CsKCd2SPo2 (Cm)

CsKCd2SPo2 was derived from Cs2Cd2SPo2 (C2/m; itself a constructed crystal) by replacing 50% of the Cs by K in an ordered pattern.

We optimised the atoms and lattice with plane-wave HSE06 in our DFT code, keeping the symmetry. We then ran mBJ (VASP) on the result. For comparison we relaxed it with r2SCAN (our DFT code).

Computing times, on virtual CPUs of a shared AMD EPYC server
Method | k-points | One run
HSE06 (our DFT code) | 4×4×4 | 2.1 min on 4 CPUs
r2SCAN (our DFT code) | 6×6×6 | 2.1 min on 2 CPUs
mBJ (VASP) | 6×6×6 | not given
TM (VASP) | 6×6×6 | not given
M06-HF (VASP) | 3×3×3 | not given
One run is the wall time to compute the 7-atom cell from scratch, at fixed geometry with those k-points, plus any analysis of its bands, orbitals and charges, which differs between methods. Semilocal runs correct the energies, forces and stresses of HSE06 (our DFT code) for a coarse k-mesh, and a single run's time leaves them out.

The formation energy's elemental references include the S8 molecule. Spin-orbit coupling splits the 6p bands of Po by 2 eV or more, so the gaps, masses and densities of states of a method without it are rough. The HSE06 k-mesh is coarse, which can put its gap about 0.05 eV off.

The crystal is monoclinic (Cm). Its primitive cell in extended XYZ format, in Å:
7
Lattice="0 -4.7192 0 3.8932 2.3596 6.3776 -4.9873 2.3596 6.323" pbc="T T T"
S 3.681 2.36 6.435
Cd -1.885 0 10.32
Cd 0.838 0 2.341
K 1.731 0 7.085
Cs -2.735 0 5.666
Po 0.094 -2.36 3.942
Po -1.114 2.36 8.691

Property | Method and value
Band gap (eV) | HSE06 gives 1.65, r2SCAN gives 1.42, mBJ gives 1.97
Formation energy (eV/atom) | HSE06 gives −0.853, r2SCAN gives −0.893
Volume per atom (Å³) | HSE06 gives 38.04, r2SCAN gives 37.57
Harmonic-mean electron mass (m_e) | r2SCAN gives 0.168, mBJ gives 0.245
Harmonic-mean hole mass (m_e) | r2SCAN gives 0.42

In HSE06 the gap is direct. M06-HF typically makes a semiconductor's gap 4.5 eV too wide. The hybrid M06-HF in the program VASP disagrees on the band gap, giving 6.59 eV. Local-orbital LDA in the program CP2K disagrees on the volume per atom, giving 34.56 Å³. The machine-learned potential PET-MAD-S 1.6 has no result, as it shrinks the cell's volume by over 3%, and such a cell with this element isn't given.

At 0 K, HSE06 finds no imaginary vibration at the zone centre.